Relaxed surfaces of Co2MnSb (Fm-3m)

Miller indices refer to the conventional cell with roughly a = 6.0 Å. A slab's termination, or an adsorbate's site, needn't be the most stable one. Unless it was free, the lattice is the bulk crystal's, which may come from another functional.

A (110) slab (10 Co, 5 Mn and 5 Sb atoms, net moment 30.8 μB), relaxed in r2SCAN:
20
Lattice="4.2238 0 0 0 5.9734 0 0 0 22.7277" pbc="T T F"
Sb 0 2.987 7.009
Mn 0 0 7.191
Co 2.112 1.504 7.223
Co 2.112 4.47 7.223
Sb 2.112 0 9.258
Co 0 1.516 9.261
Mn 2.112 2.987 9.258
Co 0 4.457 9.261
Mn 0 0 11.364
Co 2.112 1.489 11.364
Sb 0 2.987 11.364
Co 2.112 4.484 11.364
Sb 2.112 0 13.47
Co 0 1.516 13.467
Mn 2.112 2.987 13.47
Co 0 4.457 13.467
Mn 0 0 15.537
Co 2.112 1.504 15.504
Co 2.112 4.47 15.504
Sb 0 2.987 15.719

A (331) slab (32 Co, 16 Mn and 16 Sb atoms, net moment 97 μB), relaxed in r2SCAN:
64
Lattice="8.4477 0 0 2.1119 9.2057 0 0 0 25.2432" pbc="T T F"
Mn 2.116 8.942 7.314
Sb 2.124 6.06 7.464
Sb 6.334 6.205 7.74
Co 4.152 7.483 7.732
Co 8.529 7.469 7.733
Co 4.2 4.939 8.327
Co 8.477 4.947 8.315
Mn 6.351 3.447 8.542
Mn 2.101 3.431 8.556
Co 8.449 1.92 8.888
Co 4.227 1.992 8.905
Sb 2.139 0.485 9.059
Sb 6.312 0.487 9.053
Co 6.339 8.208 9.491
Co 2.11 8.179 9.601
Mn 4.209 6.784 9.988
Mn 8.462 6.782 9.992
Co 2.11 5.353 10.255
Co 6.34 5.352 10.258
Sb 4.22 3.89 10.586
Sb 8.453 3.872 10.572
Co 2.114 2.4 10.914
Co 6.335 2.413 10.898
Mn 8.45 0.947 11.224
Mn 4.223 0.954 11.215
Co 4.222 8.748 11.579
Co 8.45 8.747 11.572
Sb 6.337 7.293 11.932
Sb 2.111 7.27 11.97
Co 4.231 5.823 12.324
Co 8.441 5.813 12.318
Mn 2.11 4.36 12.618
Mn 6.338 4.361 12.625
Co 4.217 2.898 12.919
Co 8.454 2.908 12.926
Sb 2.111 1.428 13.311
Sb 6.336 1.451 13.273
Co 2.11 9.18 13.671
Co 6.337 9.179 13.664
Mn 4.225 7.768 14.028
Mn 8.445 7.774 14.019
Co 2.113 6.308 14.345
Co 6.333 6.321 14.329
Sb 4.228 4.831 14.657
Sb 8.442 4.849 14.671
Co 2.108 3.369 14.985
Co 6.337 3.368 14.988
Mn 4.238 1.937 15.255
Mn 8.433 1.939 15.251
Co 6.338 0.543 15.642
Co 2.109 0.514 15.752
Sb 2.136 8.234 16.191
Sb 6.308 8.236 16.184
Co 4.221 6.729 16.338
Co 8.446 6.801 16.355
Mn 2.097 5.274 16.701
Mn 6.346 5.29 16.687
Co 4.247 3.782 16.916
Co 8.419 3.774 16.928
Co 4.296 1.238 17.511
Co 8.366 1.252 17.51
Sb 2.113 2.516 17.503
Sb 6.324 2.661 17.779
Mn 8.444 8.984 17.929

A (311) slab (24 Co, 12 Mn and 12 Sb atoms, net moment 76.9 μB), relaxed in r2SCAN:
48
Lattice="7.3159 0 0 2.4386 8.0881 0 0 0 25.0863" pbc="T T F"
Sb 2.499 3.644 7.129
Co 7.437 4.372 7.749
Co 6.684 0.218 7.794
Mn 3.622 1.127 8.088
Mn 4.85 5.126 8.098
Co 1.189 1.813 8.494
Co 2.392 5.929 8.49
Sb 6.083 2.549 8.849
Sb 7.271 6.675 8.804
Co 4.846 7.368 9.341
Co 3.662 3.294 9.423
Mn 1.236 4.044 9.868
Mn 2.492 8.066 9.958
Co 4.87 0.745 10.295
Co 6.095 4.781 10.28
Sb 3.638 5.534 10.736
Sb 2.413 1.462 10.762
Co 7.294 2.213 11.199
Co 8.506 6.258 11.183
Mn 4.886 2.94 11.625
Mn 6.102 6.984 11.607
Co 2.446 3.677 12.106
Co 3.672 7.711 12.146
Sb 7.318 4.418 12.532
Sb 6.094 0.362 12.554
Co 4.863 5.156 12.94
Co 3.651 1.102 12.98
Mn 1.21 1.839 13.461
Mn 2.434 5.883 13.479
Co 6.118 2.567 13.888
Co 7.345 6.609 13.904
Sb 3.683 3.317 14.325
Sb 4.898 7.333 14.35
Co 1.226 4.035 14.791
Co 2.44 8.086 14.806
Mn 6.043 4.802 15.128
Mn 4.861 0.735 15.218
Co 2.434 1.486 15.663
Co 3.689 5.5 15.745
Sb 7.329 2.231 16.237
Sb 8.58 6.192 16.282
Co 4.908 2.966 16.593
Co 6.144 6.938 16.597
Mn 2.475 3.652 16.999
Mn 3.685 7.742 16.988
Co 5.975 0.407 17.338
Co 6.728 4.561 17.293
Sb 3.598 1.135 17.957

A (210) slab (32 Co, 16 Mn and 16 Sb atoms, net moment 100.9 μB), relaxed in r2SCAN:
64
Lattice="7.3159 0 0 -2.4386 10.9059 0 0 0 24.9656" pbc="T T F"
Co 6.32 2.375 7.384
Co 0.055 4.579 7.39
Sb 4.791 4.411 7.664
Sb -0.042 9.841 7.757
Mn 3.663 1.679 7.873
Mn -1.23 7.041 7.878
Co 1.154 1.139 8.448
Co 2.344 3.845 8.441
Co 3.713 6.543 8.548
Co 4.91 9.228 8.563
Sb 6.063 0.476 9.054
Sb 1.239 6.076 9.073
Mn 2.44 8.735 9.107
Mn 0.023 3.249 9.304
Co 3.635 0.003 9.811
Co 4.868 2.736 9.818
Co 6.087 5.438 9.835
Co -0.001 8.207 9.818
Sb 2.417 2.197 10.481
Mn 3.661 4.897 10.46
Sb 4.878 7.63 10.514
Mn -1.222 10.374 10.463
Co -0.023 1.598 11.169
Co 1.239 4.408 11.165
Co 2.435 7.095 11.152
Co 3.649 9.811 11.153
Mn 4.874 1.086 11.795
Sb 6.1 3.817 11.819
Mn 0.005 6.547 11.8
Sb 1.211 9.272 11.815
Co 2.438 0.551 12.483
Co 3.659 3.266 12.483
Co 4.876 5.986 12.483
Co -1.218 8.737 12.482
Sb 7.312 0 13.147
Mn 1.223 2.731 13.17
Sb 2.447 5.451 13.15
Mn 3.653 8.176 13.166
Co 6.12 2.219 13.796
Co 0.008 4.912 13.813
Co 1.223 7.628 13.813
Co 2.419 10.315 13.801
Sb 3.68 1.621 14.485
Mn 4.88 4.349 14.503
Sb -1.221 7.093 14.451
Mn -0.003 9.826 14.506
Co 1.229 1.081 15.148
Co 3.659 6.516 15.148
Co 4.886 9.285 15.13
Co 2.461 3.814 15.154
Mn 6.074 0.568 15.662
Sb 0.034 3.341 15.911
Mn 1.218 5.988 15.858
Sb 2.419 8.647 15.893
Co 6.064 5.495 16.403
Co -0.055 8.18 16.418
Co 4.943 2.678 16.518
Co 1.314 10.878 16.524
Mn 2.434 2.138 17.093
Mn 4.888 7.682 17.087
Sb 3.7 4.882 17.209
Sb -1.133 10.312 17.301
Co -0.223 1.442 17.582
Co 3.603 10.144 17.575
